Relaxed surfaces of RbNi12CuZn9Sb2 (P4mm)

Miller indices refer to the conventional cell with roughly a = 3.8 Å, c = 24.6 Å. A slab's termination, or an adsorbate's site, needn't be the most stable one. Unless it was free, the lattice is the bulk crystal's, which may come from another functional.

A (112) slab (4 Cu, 48 Ni, 4 Rb, 8 Sb and 36 Zn atoms), relaxed in r2SCAN with the first 39 atoms held:
100
Lattice="5.3495 0 0 0 25.1583 0 0 0 26.0792" pbc="T T F"
Ni 1.337 2.716 11.132
Ni 4.012 2.716 11.132
Ni 1.337 15.843 11.251
Ni 4.012 15.843 11.251
Zn 0 10.818 11.526
Zn 2.675 10.825 11.528
Rb 2.675 23.453 11.539
Ni 1.337 5.824 11.808
Ni 4.012 5.824 11.808
Ni 1.337 19 11.938
Ni 4.012 19 11.938
Sb 0 0.839 12.092
Zn 0 13.974 12.213
Zn 2.675 13.978 12.214
Ni 1.337 8.962 12.491
Ni 4.012 8.962 12.491
Cu 0 4.011 12.783
Zn 2.675 3.977 12.775
Zn 0 17.14 12.902
Zn 2.675 17.104 12.894
Ni 1.337 12.114 13.177
Ni 4.012 12.114 13.177
Zn 0 7.103 13.455
Zn 2.675 7.1 13.455
Sb 2.675 20.332 13.597
Ni 1.337 2.147 13.746
Ni 4.012 2.147 13.746
Ni 1.337 15.275 13.865
Ni 4.012 15.275 13.865
Zn 2.675 10.249 14.14
Zn 0 10.256 14.142
Rb 0 22.884 14.152
Ni 1.337 5.256 14.422
Ni 4.012 5.256 14.422
Ni 1.337 18.432 14.552
Ni 4.012 18.432 14.552
Sb 2.675 0.27 14.706
Zn 0 13.41 14.828
Zn 2.675 13.405 14.827
Ni 1.347 13.144 8.176
Ni 4.003 13.144 8.176
Ni 1.226 4.15 8.295
Ni 4.123 4.15 8.295
Zn 0 8.227 8.266
Zn 2.675 8.219 8.268
Rb 0 24.789 8.343
Sb 2.675 21.342 8.515
Zn 0 11.238 8.796
Zn 2.675 11.226 8.801
Ni 1.358 16.392 8.801
Ni 3.991 16.392 8.801
Sb 2.675 2.238 8.974
Ni 1.33 6.411 9.16
Ni 4.02 6.411 9.16
Ni 1.366 19.531 9.435
Ni 3.983 19.531 9.435
Zn 2.675 14.549 9.589
Zn 0 14.564 9.565
Ni 1.335 9.49 9.885
Ni 4.015 9.49 9.885
Zn 0 4.572 10.242
Cu 2.675 4.646 10.195
Zn 0 17.689 10.26
Zn 2.675 17.718 10.288
Ni 1.334 12.641 10.537
Ni 4.015 12.641 10.537
Zn 0 7.641 10.858
Zn 2.675 7.642 10.853
Sb 0 20.974 10.859
Ni 1.336 8.41 15.139
Ni 4.013 8.41 15.139
Zn 0 3.414 15.353
Cu 2.675 3.469 15.352
Zn 0 16.489 15.468
Zn 2.675 16.526 15.463
Ni 1.334 11.551 15.801
Ni 4.016 11.551 15.801
Zn 0 6.468 16.103
Zn 2.675 6.467 16.099
Ni 1.383 1.626 16.32
Ni 3.966 1.626 16.32
Sb 0 19.67 16.344
Ni 1.337 14.67 16.524
Ni 4.012 14.67 16.524
Zn 0 9.789 16.876
Zn 2.675 9.801 16.879
Ni 1.326 4.646 16.983
Ni 4.024 4.646 16.983
Ni 1.354 17.716 17.072
Ni 3.995 17.716 17.072
Zn 0 12.821 17.399
Zn 2.675 12.814 17.391
Ni 1.34 7.875 17.499
Ni 4.009 7.875 17.499
Sb 0 0.09 17.594
Rb 2.675 22.298 17.557
Cu 0 2.825 17.927
Zn 2.675 2.898 17.962
Zn 0 15.994 18.099
Zn 2.675 15.958 18.109

A (111) slab (4 Cu, 48 Ni, 4 Rb, 8 Sb and 36 Zn atoms), relaxed in r2SCAN with the first 36 atoms held:
100
Lattice="5.3495 0 0 2.6747 24.7281 0 0 0 26.2913" pbc="T T F"
Sb 5.349 1.721 11.173
Ni 4.012 16.264 11.41
Ni 6.687 16.264 11.41
Zn 2.675 4.914 11.521
Cu 5.349 4.949 11.524
Ni 4.012 19.475 11.76
Ni 6.687 19.475 11.76
Zn 2.675 8.092 11.866
Zn 5.349 8.095 11.867
Zn 2.675 11.296 12.215
Zn 5.349 11.303 12.216
Zn 2.675 14.507 12.564
Zn 5.349 14.511 12.565
Ni 1.337 3.197 12.679
Ni 4.012 3.197 12.679
Zn 2.675 17.727 12.915
Zn 5.349 17.691 12.911
Ni 1.337 6.36 13.023
Ni 4.012 6.36 13.023
Sb 5.349 20.975 13.268
Ni 1.337 9.552 13.371
Ni 4.012 9.552 13.371
Rb 2.675 23.571 13.551
Ni 4.012 12.759 13.719
Ni 6.687 12.759 13.719
Sb 2.675 1.432 13.832
Ni 4.012 15.974 14.069
Ni 6.687 15.974 14.069
Zn 5.349 4.625 14.18
Cu 2.675 4.659 14.183
Ni 4.012 19.186 14.419
Ni 6.687 19.186 14.419
Zn 2.675 7.806 14.526
Zn 5.349 7.802 14.525
Zn 2.675 11.013 14.875
Zn 5.349 11.006 14.874
Rb 5.349 0.136 7.538
Sb 2.675 2.819 8.089
Sb 5.349 21.463 8.123
Ni 1.344 10.06 8.282
Ni 4.005 10.06 8.282
Ni 4.021 13.325 8.566
Ni 6.678 13.325 8.566
Cu 2.675 5.289 8.913
Ni 4.03 16.534 8.9
Ni 6.669 16.534 8.9
Zn 5.349 5.216 8.952
Zn 2.675 8.188 9.046
Zn 5.349 8.216 9.066
Ni 4.039 19.766 9.237
Ni 6.66 19.766 9.237
Zn 2.675 11.603 9.544
Zn 5.349 11.591 9.551
Zn 2.675 14.812 9.865
Zn 5.349 14.802 9.886
Ni 1.327 3.473 10.036
Ni 4.022 3.473 10.036
Zn 2.675 17.991 10.213
Zn 5.349 18.021 10.237
Ni 1.335 6.668 10.387
Ni 4.015 6.668 10.387
Sb 2.675 21.35 10.506
Ni 1.34 9.782 10.679
Ni 4.009 9.782 10.679
Rb 5.349 24.099 10.686
Ni 4.009 13.055 11.078
Ni 6.69 13.055 11.078
Zn 2.675 14.217 15.211
Zn 5.349 14.212 15.213
Ni 1.31 2.82 15.326
Ni 4.04 2.82 15.326
Zn 2.675 17.356 15.537
Zn 5.349 17.391 15.525
Ni 1.324 6.192 15.706
Ni 4.025 6.192 15.706
Ni 1.338 9.229 16.058
Ni 4.012 9.229 16.058
Sb 2.675 20.593 16.077
Ni 4.006 12.462 16.419
Ni 6.693 12.462 16.419
Zn 2.675 4.41 16.618
Cu 5.349 4.381 16.696
Sb 5.349 1.174 16.779
Ni 4.012 15.654 16.767
Ni 6.687 15.654 16.767
Ni 4.035 18.737 17.009
Ni 6.664 18.737 17.009
Rb 5.349 23.116 17.163
Zn 2.675 7.612 17.366
Zn 5.349 7.62 17.375
Zn 2.675 10.696 17.477
Zn 5.349 10.706 17.47
Ni 1.46 2.844 17.846
Ni 3.89 2.844 17.846
Zn 2.675 13.923 17.848
Zn 5.349 13.913 17.838
Ni 1.346 5.722 18.114
Ni 4.004 5.722 18.114
Zn 2.675 17.132 18.201
Zn 5.349 17.088 18.217
